Relaxed surfaces of CaNiTeO6 (P312)

Miller indices refer to the conventional cell with roughly a = 5.0 Å, c = 4.9 Å. A slab's termination, or an adsorbate's site, needn't be the most stable one. Unless it was free, the lattice is the bulk crystal's, which may come from another functional.

A (0001) slab (6 Ca, 6 Ni, 36 O and 6 Te atoms), relaxed in r2SCAN+U:
54
Lattice="4.9786 0 0 0 8.6231 0 0 0 30.3077" pbc="T T F"
Te 4.925 5.574 7.699
O 1.085 0.036 8.084
O 1.714 5.83 8.35
O 1.891 1.218 8.384
Ni 2.513 7.561 8.381
O 3.188 0.614 8.461
O 4.47 4.095 8.667
O 4.131 6.815 8.879
Ca 4.916 0.163 10.092
Ca 2.62 4.492 10.084
O 3.111 0.095 11.544
O 0.921 1.785 11.501
O 3.467 2.844 11.5
O 0.658 4.445 11.537
O 3.361 6.063 11.588
O 0.942 7.197 11.557
Te 2.497 1.586 12.593
Ni 0.015 3.024 12.58
Te 4.976 5.897 12.62
Ni 2.476 7.335 12.63
O 4.102 1.756 13.635
O 1.554 2.891 13.638
O 1.841 0.133 13.668
O 4.338 4.414 13.66
O 1.576 6.09 13.698
O 4.015 7.186 13.684
Ca 4.973 0.151 15.155
Ca 2.495 4.462 15.152
O 3.13 0.102 16.648
O 0.913 1.778 16.609
O 3.453 2.874 16.624
O 0.648 4.444 16.639
O 3.366 6.067 16.673
O 0.935 7.203 16.67
Te 2.492 1.586 17.688
Ni 0.014 3.023 17.678
Te 4.971 5.897 17.715
Ni 2.474 7.336 17.728
O 4.107 1.752 18.719
O 1.832 0.133 18.771
O 1.547 2.885 18.751
O 4.357 4.407 18.764
O 1.569 6.097 18.807
O 4.001 7.156 18.808
Ca 4.848 0.18 20.224
Ca 2.552 4.475 20.216
O 3.337 2.503 21.428
O 2.998 8.407 21.641
O 4.279 4.926 21.846
Ni 4.955 3.249 21.927
O 0.598 5.529 21.924
O 0.775 1.518 21.958
O 1.404 4.347 22.223
Te 2.543 1.263 22.609

A (0001) slab (6 Ca, 6 Ni, 36 O and 6 Te atoms), relaxed in r2SCAN+U:
54
Lattice="4.9786 0 0 0 8.6231 0 0 0 30.3077" pbc="T T F"
Ca 4.956 0.02 8.002
O 3.411 6.008 8.918
O 0.978 6.996 8.943
O 3.02 8.617 8.937
O 0.924 1.657 9.008
O 3.492 2.666 8.983
O 0.632 4.231 8.991
Te 4.966 5.698 10
Ni 2.491 7.177 10.019
Te 2.5 1.486 10.11
Ni 4.977 2.88 10.064
O 4.113 1.568 11.129
O 1.547 2.764 11.149
O 4.303 4.265 11.106
O 1.588 5.929 11.074
O 4.04 7.045 11.055
O 1.826 8.604 11.093
Ca 2.481 4.354 12.607
Ca 0.008 8.581 12.609
O 0.875 1.609 14.09
O 3.426 2.74 14.091
O 0.64 4.275 14.098
O 3.403 5.94 14.096
O 0.974 7.025 14.095
O 3.13 8.587 14.088
Te 2.476 1.436 15.141
Ni 4.965 2.874 15.15
Te 0.013 5.748 15.167
Ni 2.503 7.185 15.158
O 4.065 1.628 16.212
O 1.516 2.714 16.213
O 4.338 4.276 16.22
O 1.615 5.92 16.218
O 4.041 7.051 16.217
O 1.85 8.586 16.21
Ca 0.009 0.042 17.701
Ca 2.481 4.269 17.699
O 0.902 1.618 19.234
O 0.663 4.293 19.215
O 3.355 5.88 19.179
O 0.943 7.075 19.158
O 3.164 8.577 19.201
O 3.427 2.733 19.253
Te 4.968 5.797 20.198
Ni 2.491 7.191 20.244
Te 2.502 1.386 20.308
Ni 4.977 2.865 20.288
O 1.566 5.969 21.299
O 3.976 6.977 21.325
O 1.857 8.543 21.316
O 4.057 1.696 21.39
O 1.511 2.684 21.365
O 4.448 4.305 21.37
Ca 2.512 4.332 22.306

A (0001) slab (8 Ca, 8 Ni, 48 O and 8 Te atoms), relaxed in r2SCAN+U with the first 22 atoms held:
72
Lattice="4.9786 0 0 0 8.6231 0 0 0 35.4036" pbc="T T F"
Te 2.489 1.437 15.154
Ni 0 2.874 15.154
Te 0 5.749 15.154
Ni 2.489 7.186 15.154
O 4.085 1.618 16.214
O 1.535 2.729 16.214
O 4.337 4.276 16.214
O 1.596 5.929 16.214
O 4.024 7.041 16.214
O 1.848 8.588 16.214
Ca 0 0 17.702
Ca 2.489 4.312 17.702
O 0.893 1.618 19.189
O 3.444 2.729 19.189
O 0.642 4.276 19.189
O 3.383 5.929 19.189
O 0.954 7.041 19.189
O 3.131 8.588 19.189
Te 2.489 1.437 20.25
Ni 0 2.874 20.25
Te 0 5.749 20.25
Ni 2.489 7.186 20.25
Ca 4.954 0.017 8.001
O 3.412 6.009 8.92
O 0.979 6.995 8.944
O 3.018 8.617 8.936
O 0.919 1.657 9.005
O 3.487 2.668 8.981
O 0.63 4.233 8.991
Te 4.967 5.699 10.002
Ni 2.492 7.177 10.021
Te 2.496 1.486 10.106
Ni 4.973 2.881 10.061
O 4.108 1.571 11.126
O 1.542 2.762 11.147
O 4.302 4.266 11.105
O 1.59 5.927 11.075
O 4.042 7.048 11.056
O 1.825 8.606 11.092
Ca 2.481 4.341 12.605
Ca 0.006 8.595 12.609
O 0.89 1.613 14.096
O 3.441 2.733 14.094
O 0.639 4.277 14.093
O 3.387 5.938 14.09
O 0.959 7.034 14.091
O 3.129 8.587 14.093
O 4.081 1.626 21.314
O 1.53 2.722 21.313
O 4.339 4.275 21.311
O 1.599 5.924 21.307
O 4.027 7.044 21.309
O 1.85 8.589 21.311
Ca 0.008 0.03 22.799
Ca 2.483 4.284 22.794
O 0.899 1.616 24.329
O 3.426 2.736 24.347
O 0.665 4.294 24.312
O 3.36 5.883 24.278
O 0.947 7.074 24.257
O 3.166 8.577 24.298
Te 4.972 5.797 25.298
Ni 2.495 7.192 25.342
Te 2.501 1.388 25.402
Ni 4.976 2.865 25.383
O 1.57 5.969 26.399
O 3.98 6.979 26.423
O 1.859 8.544 26.413
O 4.056 1.697 26.484
O 1.51 2.684 26.46
O 4.45 4.305 26.468
Ca 2.514 4.328 27.403
